Relaxed surfaces of SnNi2Te2 (P63/mmc)

Miller indices refer to the conventional cell with roughly a = 3.9 Å, c = 16.2 Å. A slab's termination, or an adsorbate's site, needn't be the most stable one. Unless it was free, the lattice is the bulk crystal's, which may come from another functional.

A (0001) slab (4 Ni, 2 Sn and 4 Te atoms), relaxed in RPBE:
10
Lattice="3.8801 0 0 -1.94 3.3602 0 0 0 27.6103" pbc="T T F"
Te 1.94 1.12 5.663
Ni 0 0 6.948
Sn 0 2.24 8.343
Ni 0 0 9.739
Te 1.94 1.12 11.023
Te 0 2.24 16.587
Ni 0 0 17.871
Sn 1.94 1.12 19.267
Ni 0 0 20.663
Te 0 2.24 21.947

A (0001) slab with C added as an adsorbate (1 C, 12 Ni, 6 Sn and 12 Te atoms), relaxed in RPBE with the first 21 atoms held:
31
Lattice="0 6.7205 0 -5.8201 3.3602 0 0 0 27.6103" pbc="T T F"
Te -1.94 1.12 4.413
Te -3.88 4.48 4.413
Te 0 4.48 4.413
Ni 0 0 5.698
Ni -1.94 3.36 5.698
Ni -3.88 6.72 5.698
Sn -3.88 2.24 7.093
Sn 0 2.24 7.093
Sn -1.94 5.6 7.093
Ni 0 0 8.489
Ni -1.94 3.36 8.489
Ni -3.88 6.72 8.489
Te -1.94 1.12 9.773
Te -3.88 4.48 9.773
Te 0 4.48 9.773
Te -3.88 2.24 15.337
Te 0 2.24 15.337
Te -1.94 5.6 15.337
Ni 0 0 16.621
Ni -1.94 3.36 16.621
Ni -3.88 6.72 16.621
Sn -1.982 1.145 17.973
Sn 0 4.431 17.974
Sn -3.838 4.505 17.973
Ni 0 0.001 19.232
Ni -1.94 3.36 19.469
Ni -3.88 6.72 19.469
Te 0 2.215 20.82
Te -1.92 5.611 20.821
Te -3.901 8.972 20.821
C 0 6.719 21.108

A (0001) slab with CH3 added as an adsorbate (1 C, 3 H, 12 Ni, 6 Sn and 12 Te atoms), relaxed in RPBE with the first 21 atoms held:
34
Lattice="0 6.7205 0 -5.8201 3.3602 0 0 0 27.6103" pbc="T T F"
Te -1.94 1.12 4.413
Te -3.88 4.48 4.413
Te 0 4.48 4.413
Ni 0 0 5.698
Ni -1.94 3.36 5.698
Ni -3.88 6.72 5.698
Sn -3.88 2.24 7.093
Sn 0 2.24 7.093
Sn -1.94 5.6 7.093
Ni 0 0 8.489
Ni -1.94 3.36 8.489
Ni -3.88 6.72 8.489
Te -1.94 1.12 9.773
Te -3.88 4.48 9.773
Te 0 4.48 9.773
Te -3.88 2.24 15.337
Te 0 2.24 15.337
Te -1.94 5.6 15.337
Ni 0 0 16.621
Ni -1.94 3.36 16.621
Ni -3.88 6.72 16.621
Sn -1.93 1.114 17.966
Sn -3.88 4.492 17.966
Sn -0.011 4.475 17.966
Ni -0.032 0.021 19.409
Ni -1.905 3.378 19.409
Ni -3.882 6.682 19.409
Te -3.88 2.24 20.51
Te 0 2.24 20.692
Te -1.94 5.6 20.685
C -3.88 2.24 22.715
H -3.637 3.257 23.04
H -3.121 8.242 23.04
H -4.882 8.663 23.04
